Relaxed point defects in RbI7Na2Tl4 (I4/mmm)

Each is one defect in a periodic cell, named by the atoms that it adds and removes. Nearby atoms may have rearranged, and its site needn't be the most stable one. Unless it was free, the lattice is the bulk crystal's, which may come from another functional.

One interstitial H atom (HI28Na8Rb4Tl16, charge +1), loosely relaxed in r2SCAN:
57
Lattice="-9.9096 0 0 -4.9548 -9.9096 0 2.4774 -2.4774 24.1783" pbc="T T T"
Rb -9.862 -9.907 0.041
Rb -9.87 -4.95 0.024
I -7.387 -2.476 0.025
Rb -14.822 -9.906 0.131
Rb -4.905 -4.954 0.065
Tl -12.381 -7.44 3.597
Tl -7.433 -7.437 3.571
Tl -7.426 -2.486 3.623
Tl -2.477 -2.489 3.596
I -9.898 -9.916 3.784
I -4.957 -9.923 3.821
I -9.894 -4.962 3.774
I -4.955 -4.97 3.793
Na -4.966 -9.895 6.949
Na -9.934 -9.901 6.952
I -12.397 -7.42 6.999
I -7.447 -7.433 6.969
Na -4.918 -4.985 6.956
Na -9.932 -4.948 6.953
I -2.5 -2.478 7.008
I -7.454 -2.459 7.051
I -9.932 -9.908 10.148
I -4.987 -9.905 10.091
I -9.931 -4.945 10.132
I -4.989 -4.975 10.159
Tl -7.483 -7.395 10.311
Tl -2.485 -7.419 10.333
Tl -7.448 -2.468 10.344
Tl -2.521 -2.481 10.331
Tl -5.2 -9.669 13.472
Tl -10.074 -4.841 13.722
Tl -9.953 -9.734 13.754
Tl -5.001 -4.826 13.759
I -2.602 -7.342 14.07
I -7.504 -7.243 14.102
I -2.537 -2.316 14.11
I -7.572 -2.266 14.234
H -3.628 -11.043 15.762
I -4.522 -10.136 17.042
I -9.843 -9.864 17.191
I -4.974 -5.021 17.201
I -0.078 -4.857 17.176
Na -2.277 -7.331 17.257
Na -7.794 -7.181 17.25
Na -2.674 -2.66 17.259
Na -7.084 -2.681 17.443
I -7.349 -7.443 20.341
I -2.426 -7.46 20.399
I -2.408 -2.461 20.384
I -7.357 -2.494 20.524
Tl -9.832 -9.895 20.664
Tl -4.883 -9.93 20.661
Tl -4.871 -4.979 20.698
Tl 0.052 -4.943 20.657
I -4.902 -9.902 24.026
I -9.865 -9.906 24.17
I 0.045 -4.951 24.171

One interstitial H atom (HI28Na8Rb4Tl16, charge -1), relaxed in r2SCAN:
57
Lattice="-9.9096 0 0 -4.9548 -9.9096 0 2.4774 -2.4774 24.1783" pbc="T T T"
Rb -9.907 -9.909 0.047
I -12.383 -7.431 0.007
Rb -4.955 -4.95 0.01
I -2.473 -2.473 0.001
Tl -7.426 -7.455 3.615
Tl -7.436 -2.457 3.618
Tl -12.383 -7.44 3.664
I -9.892 -4.954 3.713
I -4.957 -4.952 3.734
Tl -2.469 -2.473 3.664
I -9.904 -9.914 3.798
I -4.951 -9.911 3.782
I -7.434 -7.533 6.941
Na -9.993 -4.959 6.873
Na -4.869 -4.945 6.881
I -7.439 -2.37 6.943
Na -4.958 -9.914 7.047
I -12.383 -7.361 7.01
I -2.463 -2.548 7.012
Na -9.914 -9.909 7.054
I -9.691 -4.99 9.929
I -5.164 -4.913 9.93
I -9.891 -9.93 10.183
I -4.952 -9.915 10.187
Tl -7.43 -7.566 10.429
Tl -7.426 -2.346 10.434
Tl -2.552 -6.979 10.695
Tl -2.397 -2.915 10.694
H -2.479 -4.96 12.049
Tl -10.295 -4.99 13.451
Tl -4.554 -4.919 13.451
Tl -9.909 -9.915 13.755
Tl -4.955 -9.912 13.757
I -7.436 -7.402 13.968
I -7.441 -2.507 13.97
I -2.485 -7.584 14.256
I -2.465 -2.331 14.258
Na -7.433 -7.381 17.091
Na -7.441 -2.513 17.098
I -9.913 -9.918 17.225
I -4.957 -9.919 17.226
I -4.919 -4.956 17.159
I -0.038 -4.965 17.161
Na -2.471 -7.395 17.321
Na -2.48 -2.514 17.329
I -7.432 -7.429 20.352
I -7.433 -2.469 20.369
I -2.481 -7.43 20.468
Tl 0.017 -4.953 20.516
Tl -4.973 -4.949 20.514
I -2.483 -2.485 20.482
Tl -9.909 -9.909 20.553
Tl -4.957 -9.907 20.551
Rb -7.431 -7.435 24.124
Rb -2.479 -12.385 24.166
I -4.957 -9.907 24.168
I -4.956 -4.956 24.168

One interstitial H atom (HI28Na8Rb4Tl16, atomic moments summing to 0.5 μB), loosely relaxed in r2SCAN:
57
Lattice="-9.9096 0 0 -4.9548 -9.9096 0 2.4774 -2.4774 24.1783" pbc="T T T"
Rb -9.911 -9.884 0.044
Rb -4.948 -9.881 0.016
I -12.383 -7.406 0.025
I -7.433 -7.396 0.045
Rb -9.906 -4.927 0.045
I -7.427 -2.448 0.036
Rb -4.952 -4.929 0.051
I -2.475 -2.448 0.052
Tl -12.377 -7.442 3.628
Tl -7.419 -7.439 3.639
Tl -7.422 -2.483 3.635
Tl -2.464 -2.482 3.643
I -9.899 -9.922 3.803
I -4.939 -9.92 3.789
I -9.897 -4.962 3.805
I -4.938 -4.963 3.802
Na -9.881 -9.908 7.001
Na -4.964 -9.913 6.993
I -12.375 -7.453 7.021
I -7.416 -7.457 7.042
Na -9.9 -4.966 6.998
Na -4.946 -4.974 6.998
I -7.406 -2.509 7.033
I -2.44 -2.47 7.033
I -9.862 -9.94 10.168
I -4.903 -9.949 10.173
I -9.865 -4.994 10.167
I -4.91 -4.988 10.16
Tl -7.387 -7.455 10.449
Tl -2.436 -7.473 10.419
Tl -7.384 -2.51 10.422
Tl -2.436 -2.503 10.433
Tl -9.849 -9.852 13.844
Tl -5.197 -9.731 13.766
Tl -4.781 -5.015 13.802
Tl -10.003 -4.933 13.821
H -3.595 -10.996 13.995
I -2.481 -7.534 14.079
I -7.544 -7.188 14.124
I -7.154 -2.749 14.134
I -2.477 -2.411 14.118
I -10.032 -9.883 17.229
I -5.05 -9.836 17.205
I -4.834 -5.016 17.236
I -0.053 -4.873 17.234
Na -2.489 -7.378 17.261
Na -7.359 -7.23 17.265
Na -2.518 -2.512 17.271
Na -7.584 -2.195 17.259
I -7.469 -7.359 20.449
I -7.476 -2.419 20.433
I -2.51 -7.378 20.47
I -2.51 -2.411 20.46
Tl -9.941 -9.848 20.611
Tl -5.001 -9.841 20.623
Tl -4.973 -4.899 20.615
Tl -0.044 -4.892 20.623
